Relaxed structures: Ti6N5

Films of Ti6N5 with (110) faces were cut to different thicknesses. Each has the bulk's composition, and bare surfaces. The in-plane lattice was held at the bulk's, and all atoms relaxed.

Ti6N5 (C2/m), relaxed in r2SCAN+D3(BJ)-ATM:
{"group": "C2/m", "cell": {"a": 5.17, "b": 8.937, "c": 5.17, "beta": 109.55}, "sites": [["N", "2a", 0, 0, 0], ["N", "4g", 0, 0.3343, 0], ["N", "4h", 0, 0.1654, 0.5], ["Ti", "4i", 0.2381, 0, 0.7613], ["Ti", "8j", 0.2423, 0.1745, 0.2465]]}

The (110) surface of Ti6N5 (C2/m), 4.3 Å film, relaxed in r2SCAN:
11
Lattice="5.1835 -0.0005 0 -0.8672 5.1033 0 0 0 16.5486" pbc="T T F"
Ti 1.77 1.859 6.65
N 0.956 0.124 6.883
Ti 4.419 3.393 7.266
N 3.401 1.473 7.583
Ti 1.756 4.669 8.03
N 0.866 2.764 8.274
Ti -0.023 0.858 8.518
N 3.515 4.054 8.966
Ti 2.498 2.133 9.283
N 1.644 0.3 9.666
Ti -0.037 3.668 9.899

The (110) surface of Ti6N5 (C2/m), 4.3 Å film, relaxed in PBEsol:
11
Lattice="5.1497 -0.0001 0 -0.8611 5.0702 0 0 0 16.5486" pbc="T T F"
Ti 1.745 1.832 6.651
N 0.95 0.111 6.878
Ti 4.395 3.358 7.296
N 3.391 1.463 7.556
Ti 1.745 4.648 8.043
N 0.861 2.746 8.274
Ti -0.023 0.843 8.506
N 3.481 4.029 8.993
Ti 2.477 2.134 9.253
N 1.633 0.31 9.671
Ti -0.023 3.66 9.897

The (110) surface of Ti6N5 (C2/m), 4.3 Å film, relaxed in r2SCAN+D3(BJ)-ATM:
11
Lattice="5.1698 -0.0004 0 -0.8648 5.0897 0 0 0 16.5486" pbc="T T F"
Ti 1.763 1.858 6.649
N 0.951 0.124 6.883
Ti 4.403 3.384 7.265
N 3.393 1.469 7.58
Ti 1.752 4.656 8.027
N 0.864 2.756 8.274
Ti -0.024 0.857 8.522
N 3.505 4.043 8.968
Ti 2.495 2.128 9.284
N 1.642 0.299 9.666
Ti -0.035 3.654 9.9

The (110) surface of Ti6N5 (C2/m), 8.5 Å film, relaxed in r2SCAN:
22
Lattice="5.1835 -0.0005 0 -0.8672 5.1033 0 0 0 20.8108" pbc="T T F"
Ti 1.757 1.856 6.63
N 0.933 0.123 6.868
Ti 4.341 3.39 7.333
N 3.413 1.464 7.502
Ti 1.714 4.694 7.961
N 0.836 2.753 8.225
Ti -0.054 0.856 8.485
N 3.458 4.068 8.97
Ti 2.471 2.202 9.302
N 1.719 0.281 9.678
Ti 0.012 3.57 10.026
Ti 2.587 4.721 10.785
N 1.747 2.907 11.132
Ti 0.996 0.985 11.509
N 4.325 4.223 11.841
Ti 3.52 2.332 12.326
N 2.63 0.434 12.586
Ti 0.885 3.596 12.849
N 0.053 1.723 13.309
Ti 3.441 4.9 13.477
N 2.533 3.065 13.943
Ti 1.709 1.332 14.18

The (110) surface of Ti6N5 (C2/m), 8.5 Å film, relaxed in PBEsol:
22
Lattice="5.1497 -0.0001 0 -0.8611 5.0702 0 0 0 20.8108" pbc="T T F"
Ti 1.725 1.832 6.645
N 0.923 0.111 6.875
Ti 4.319 3.353 7.361
N 3.391 1.453 7.503
Ti 1.702 4.674 7.994
N 0.831 2.737 8.242
Ti -0.052 0.844 8.5
N 3.434 4.041 8.982
Ti 2.454 2.19 9.305
N 1.705 0.284 9.687
Ti 0.01 3.55 10.031
Ti 2.573 4.687 10.78
N 1.739 2.883 11.123
Ti 0.99 0.977 11.506
N 4.299 4.197 11.829
Ti 3.497 2.323 12.311
N 2.613 0.43 12.569
Ti 0.881 3.563 12.817
N 0.053 1.714 13.308
Ti 3.414 4.884 13.45
N 2.521 3.056 13.936
Ti 1.719 1.335 14.166

The (110) surface of Ti6N5 (C2/m), 8.5 Å film, relaxed in r2SCAN+D3(BJ)-ATM:
22
Lattice="5.1698 -0.0004 0 -0.8648 5.0897 0 0 0 20.8108" pbc="T T F"
Ti 1.752 1.853 6.635
N 0.929 0.121 6.872
Ti 4.329 3.38 7.337
N 3.406 1.46 7.505
Ti 1.711 4.681 7.966
N 0.836 2.746 8.231
Ti -0.052 0.853 8.495
N 3.449 4.056 8.974
Ti 2.469 2.195 9.306
N 1.714 0.28 9.68
Ti 0.012 3.557 10.027
Ti 2.581 4.712 10.783
N 1.743 2.899 11.131
Ti 0.989 0.984 11.504
N 4.313 4.212 11.837
Ti 3.509 2.326 12.316
N 2.622 0.433 12.58
Ti 0.881 3.587 12.845
N 0.051 1.719 13.305
Ti 3.433 4.888 13.473
N 2.528 3.058 13.939
Ti 1.705 1.326 14.176

The (110) surface of Ti6N5 (C2/m), 12.8 Å film, relaxed in r2SCAN:
33
Lattice="5.1835 -0.0005 0 -0.8672 5.1033 0 0 0 25.0731" pbc="T T F"
Ti 1.752 1.85 6.616
N 0.933 0.121 6.856
Ti 4.339 3.386 7.321
N 3.411 1.46 7.489
Ti 1.713 4.696 7.943
N 0.831 2.749 8.208
Ti -0.053 0.855 8.483
N 3.461 4.063 8.949
Ti 2.471 2.203 9.294
N 1.719 0.279 9.677
Ti 0.016 3.571 10.016
Ti 2.597 4.718 10.748
N 1.736 2.897 11.114
Ti 0.958 0.981 11.523
N 4.328 4.224 11.818
Ti 3.466 2.369 12.263
N 2.6 0.424 12.537
Ti 0.867 3.582 12.81
N 0.005 1.727 13.255
Ti 3.375 4.97 13.551
N 2.597 3.054 13.959
Ti 1.736 1.233 14.325
Ti 4.317 2.38 15.057
N 3.482 0.569 15.396
Ti 1.862 3.747 15.779
N 0.872 1.888 16.124
Ti -0.797 5.096 16.59
N 3.502 3.202 16.865
Ti 2.62 1.255 17.131
N 0.922 4.49 17.584
Ti -0.006 2.565 17.752
N 4.267 0.726 18.217
Ti 2.581 4.101 18.457

The (110) surface of Ti6N5 (C2/m), 12.8 Å film, relaxed in PBEsol:
33
Lattice="5.1497 -0.0001 0 -0.8611 5.0702 0 0 0 25.0731" pbc="T T F"
Ti 1.724 1.831 6.646
N 0.924 0.114 6.879
Ti 4.319 3.352 7.362
N 3.392 1.451 7.505
Ti 1.703 4.677 7.989
N 0.828 2.734 8.239
Ti -0.05 0.844 8.511
N 3.439 4.037 8.976
Ti 2.456 2.192 9.31
N 1.705 0.283 9.697
Ti 0.016 3.551 10.035
Ti 2.578 4.683 10.762
N 1.724 2.876 11.12
Ti 0.955 0.974 11.531
N 4.3 4.196 11.823
Ti 3.442 2.355 12.268
N 2.583 0.421 12.537
Ti 0.864 3.558 12.805
N 0.005 1.716 13.25
Ti 3.35 4.939 13.542
N 2.581 3.037 13.953
Ti 1.727 1.23 14.312
Ti 4.29 2.361 15.038
N 3.462 0.56 15.376
Ti 1.849 3.721 15.763
N 0.867 1.876 16.097
Ti -0.794 5.068 16.562
N 3.477 3.179 16.835
Ti 2.603 1.236 17.084
N 0.913 4.461 17.568
Ti -0.014 2.561 17.711
N 4.242 0.729 18.194
Ti 2.581 4.082 18.427

The (110) surface of Ti6N5 (C2/m), 12.8 Å film, relaxed in r2SCAN+D3(BJ)-ATM:
33
Lattice="5.1698 -0.0004 0 -0.8648 5.0897 0 0 0 25.0731" pbc="T T F"
Ti 1.747 1.847 6.626
N 0.929 0.12 6.866
Ti 4.327 3.376 7.331
N 3.403 1.456 7.499
Ti 1.71 4.682 7.953
N 0.83 2.742 8.219
Ti -0.052 0.853 8.499
N 3.452 4.052 8.959
Ti 2.469 2.196 9.304
N 1.714 0.278 9.684
Ti 0.016 3.558 10.024
Ti 2.59 4.709 10.753
N 1.731 2.89 11.118
Ti 0.952 0.979 11.524
N 4.317 4.213 11.82
Ti 3.457 2.361 12.26
N 2.593 0.423 12.537
Ti 0.865 3.574 12.813
N 0.005 1.722 13.253
Ti 3.37 4.956 13.549
N 2.59 3.045 13.955
Ti 1.732 1.226 14.32
Ti 4.306 2.377 15.049
N 3.473 0.568 15.389
Ti 1.853 3.739 15.769
N 0.869 1.884 16.114
Ti -0.797 5.083 16.574
N 3.491 3.193 16.854
Ti 2.612 1.253 17.12
N 0.918 4.479 17.575
Ti -0.005 2.559 17.742
N 4.257 0.725 18.207
Ti 2.575 4.088 18.447
